Relaxed surfaces of SrHf2C5N10 (Pmmm)

Miller indices refer to the conventional cell with roughly a = 6.1 Å, b = 8.6 Å, c = 5.1 Å. A slab's termination, or an adsorbate's site, needn't be the most stable one. Unless it was free, the lattice is the bulk crystal's, which may come from another functional.

A (110) slab (15 C, 6 Hf, 30 N and 3 Sr atoms), relaxed in r2SCAN:
54
Lattice="5.1201 0 0 0 10.6158 0 0 0 31.0061" pbc="T T F"
N 1.346 8.692 7.787
C 2.56 8.698 7.778
N 3.774 8.692 7.787
Hf 0 9.005 9.283
N 1.338 0.023 9.97
C 2.56 0.008 9.956
N 3.782 0.023 9.97
N 1.334 7.52 10.526
C 2.56 7.519 10.518
N 3.786 7.52 10.526
Sr 0 2.117 10.644
N 1.338 4.461 10.616
C 2.56 4.476 10.622
N 3.782 4.461 10.616
Hf 0 5.959 11.443
N 1.342 1.954 12.865
C 2.56 1.96 12.871
N 3.778 1.954 12.865
N 1.34 6.002 13.121
C 2.56 6 13.106
N 3.781 6.002 13.121
Hf 0 2.099 14.527
N 1.342 3.54 15.321
C 2.56 3.535 15.315
N 3.778 3.54 15.321
N 1.337 0.552 15.503
C 2.56 0.552 15.503
N 3.784 0.552 15.503
Sr 0 5.86 15.503
N 1.342 8.179 15.685
C 2.56 8.185 15.691
N 3.778 8.179 15.685
Hf 0 9.62 16.479
N 1.34 5.717 17.885
C 2.56 5.72 17.9
N 3.781 5.717 17.885
N 1.342 9.766 18.141
C 2.56 9.759 18.135
N 3.778 9.766 18.141
Hf 0 5.76 19.564
C 2.56 7.244 20.384
N 1.338 7.259 20.39
N 3.782 7.259 20.39
Sr 0 9.602 20.362
N 1.334 4.2 20.48
C 2.56 4.2 20.488
N 3.786 4.2 20.48
N 1.338 1.08 21.036
C 2.56 1.096 21.05
N 3.782 1.08 21.036
Hf 0 2.714 21.723
N 1.346 3.028 23.219
C 2.56 3.022 23.228
N 3.774 3.028 23.219

A (010) slab (20 C, 8 Hf, 40 N and 4 Sr atoms), relaxed in r2SCAN:
72
Lattice="8.1076 0 0 1.6407 7.9398 0 0 0 32.5087" pbc="T T F"
N 4.031 5.005 7.898
C 3.257 5.955 7.882
N 2.484 6.905 7.898
Hf 4.768 4.1 9.58
Hf 1.747 7.809 9.58
N 6.119 0.105 9.867
C 5.357 1.062 9.859
N 4.575 2.001 9.867
N 8.407 1.969 9.867
C 7.624 2.908 9.859
N 6.863 3.865 9.867
N 2.903 4.096 10.615
C 2.14 5.045 10.613
N 5.149 5.925 10.615
N 1.366 5.984 10.615
C 4.375 6.865 10.613
N 3.611 7.813 10.615
Sr 2.437 1.985 11.976
Sr 7.311 5.955 11.976
N 6.152 0.136 13.488
C 5.391 1.089 13.483
N 8.37 1.942 13.488
N 4.611 2.028 13.488
C 7.591 2.881 13.483
N 6.829 3.834 13.488
N 2.866 4.064 13.755
C 2.104 5.016 13.762
N 1.327 5.954 13.755
N 5.188 5.955 13.755
C 4.411 6.894 13.762
N 3.649 7.846 13.755
Hf 8.102 0.007 14.404
Hf 4.88 3.963 14.404
N 7.264 1.036 16.192
C 6.491 1.985 16.186
N 5.718 2.934 16.192
N 4.031 5.006 16.317
C 3.257 5.955 16.323
N 2.484 6.904 16.317
Hf 4.869 3.977 18.105
Hf 1.646 7.933 18.105
C 5.338 1.046 18.746
C 7.644 2.924 18.746
N 6.1 0.094 18.753
N 4.56 1.984 18.753
N 8.422 1.985 18.753
N 6.882 3.876 18.753
N 2.919 4.106 19.021
C 2.158 5.059 19.025
N 5.137 5.912 19.021
N 1.378 5.998 19.021
C 4.357 6.851 19.025
N 3.596 7.804 19.021
Sr 2.437 1.985 20.533
Sr 7.311 5.955 20.533
N 6.137 0.126 21.894
C 5.373 1.075 21.896
N 4.599 2.014 21.894
N 8.383 1.956 21.894
C 7.608 2.895 21.896
N 6.845 3.844 21.894
N 2.885 4.075 22.642
N 5.174 5.939 22.642
N 1.341 5.971 22.642
N 3.63 7.834 22.642
C 2.124 5.032 22.65
C 4.391 6.878 22.65
Hf 8.001 0.13 22.929
Hf 4.98 3.84 22.929
N 7.264 1.035 24.611
C 6.491 1.985 24.627
N 5.717 2.935 24.611

A (120) slab (30 C, 12 Hf, 60 N and 6 Sr atoms), relaxed in r2SCAN with the first 42 atoms held:
108
Lattice="10.2402 0 0 0 15.2068 0 0 0 26.0088" pbc="T T F"
N 1.336 5.197 11.236
C 2.56 5.197 11.236
N 3.784 5.197 11.236
N 6.456 5.197 11.236
C 7.68 5.197 11.236
N 8.905 5.197 11.236
N 1.341 10.666 11.774
C 2.56 10.675 11.782
N 3.779 10.666 11.774
N 6.461 10.666 11.774
C 7.68 10.675 11.782
N 8.899 10.666 11.774
N 1.341 2.507 12.589
C 2.56 2.518 12.594
N 3.779 2.507 12.589
N 6.461 2.507 12.589
C 7.68 2.518 12.594
N 8.899 2.507 12.589
Hf 0 4.16 12.761
Hf 5.12 4.16 12.761
Sr 0 0.193 13.004
Sr 5.12 0.193 13.004
Hf 0 11.432 13.248
Hf 5.12 11.432 13.248
N 1.341 13.085 13.419
C 2.56 13.074 13.414
N 3.779 13.085 13.419
N 6.461 13.085 13.419
C 7.68 13.074 13.414
N 8.899 13.085 13.419
N 1.341 4.926 14.235
C 2.56 4.917 14.227
N 3.779 4.926 14.235
N 6.461 4.926 14.235
C 7.68 4.917 14.227
N 8.899 4.926 14.235
N 1.336 10.395 14.773
C 2.56 10.395 14.773
N 3.784 10.395 14.773
N 6.456 10.395 14.773
C 7.68 10.395 14.773
N 8.905 10.395 14.773
C 2.56 14.907 7.743
N 1.335 14.894 7.76
N 3.785 14.894 7.76
N 1.346 5.302 8.243
C 2.56 5.305 8.234
N 3.774 5.302 8.243
N 6.465 5.243 8.275
C 7.68 5.243 8.265
N 8.895 5.243 8.275
N 6.457 12.468 8.7
C 7.68 12.495 8.705
N 8.903 12.468 8.7
N 1.342 12.139 9.026
C 2.56 12.148 9.026
N 3.778 12.139 9.026
Hf 0.176 13.947 9.153
Hf 4.944 13.947 9.153
Hf 0.001 6.101 9.545
Hf 5.119 6.101 9.545
C 7.68 7.84 9.565
N 1.338 7.884 9.64
C 2.56 7.869 9.635
N 3.782 7.884 9.64
N 6.46 7.862 9.574
N 8.9 7.862 9.574
Sr 5.153 10.043 9.656
Sr 10.208 10.043 9.656
N 6.458 15.047 10.149
C 7.68 15.044 10.139
N 8.902 15.047 10.149
N 1.34 14.56 10.812
C 2.56 14.551 10.8
N 3.78 14.56 10.812
N 6.46 1.033 15.197
C 7.68 1.041 15.208
N 8.9 1.033 15.197
N 1.338 0.545 15.86
C 2.56 0.549 15.87
N 3.782 0.545 15.86
Sr 0.033 5.549 16.353
Sr 5.087 5.549 16.353
N 1.34 7.73 16.435
N 3.78 7.73 16.435
N 6.458 7.708 16.369
C 7.68 7.723 16.374
N 8.902 7.708 16.369
C 2.56 7.752 16.444
Hf -0.001 9.491 16.464
Hf 5.121 9.491 16.464
Hf 5.296 1.645 16.856
Hf 10.064 1.645 16.856
C 7.68 3.444 16.983
N 6.462 3.453 16.983
N 8.898 3.453 16.983
N 1.337 3.124 17.308
C 2.56 3.097 17.304
N 3.783 3.124 17.308
N 1.345 10.35 17.733
C 2.56 10.349 17.744
N 3.775 10.35 17.733
N 6.466 10.29 17.766
C 7.68 10.287 17.775
N 8.894 10.29 17.766
N 6.455 0.698 18.249
N 8.905 0.698 18.249
C 7.68 0.685 18.266

A (100) slab (20 C, 8 Hf, 40 N and 4 Sr atoms), relaxed in r2SCAN:
72
Lattice="8.5544 0 0 0 10.2402 0 0 0 27.9726" pbc="T T F"
Sr 4.277 0 7.985
N 2.584 1.329 9.18
N 5.97 1.329 9.18
N 2.584 8.912 9.18
N 5.97 8.912 9.18
C 2.543 2.552 9.383
C 6.012 2.552 9.383
C 2.543 7.688 9.383
C 6.012 7.688 9.383
N 2.477 3.734 9.576
N 6.077 3.734 9.576
N 2.477 6.506 9.576
N 6.077 6.506 9.576
Hf 1.82 0 10.715
Hf 6.734 0 10.715
N 0 1.351 10.774
N 0 8.889 10.774
C 0 2.567 10.938
C 0 7.673 10.938
Hf 1.834 5.12 11.028
Hf 6.721 5.12 11.028
N 0 3.779 11.102
N 0 6.461 11.102
N 2.65 1.355 12.12
N 5.904 1.355 12.12
N 2.65 8.885 12.12
N 5.904 8.885 12.12
C 2.657 2.561 12.292
C 5.897 2.561 12.292
C 2.657 7.679 12.292
C 5.897 7.679 12.292
N 2.667 3.767 12.481
N 5.888 3.767 12.481
N 2.667 6.473 12.481
N 5.888 6.473 12.481
Sr 4.277 0 13.841
Sr 4.277 5.12 14.132
N 2.667 1.353 15.491
N 5.888 1.353 15.491
N 2.667 8.887 15.491
N 5.888 8.887 15.491
C 2.657 2.559 15.681
C 5.897 2.559 15.681
C 2.657 7.681 15.681
C 5.897 7.681 15.681
N 2.65 3.765 15.853
N 5.904 3.765 15.853
N 2.65 6.475 15.853
N 5.904 6.475 15.853
Hf 1.834 0 16.945
Hf 6.721 0 16.945
N 0 1.341 16.871
N 0 8.899 16.871
C 0 2.553 17.035
C 0 7.687 17.035
N 0 3.769 17.199
N 0 6.471 17.199
Hf 1.82 5.12 17.257
Hf 6.734 5.12 17.257
N 2.477 1.386 18.397
N 6.077 1.386 18.397
N 2.477 8.854 18.397
N 6.077 8.854 18.397
C 2.543 2.568 18.589
C 6.012 2.568 18.589
C 2.543 7.672 18.589
C 6.012 7.672 18.589
N 2.584 3.791 18.792
N 5.97 3.791 18.792
N 2.584 6.449 18.792
N 5.97 6.449 18.792
Sr 4.277 5.12 19.988
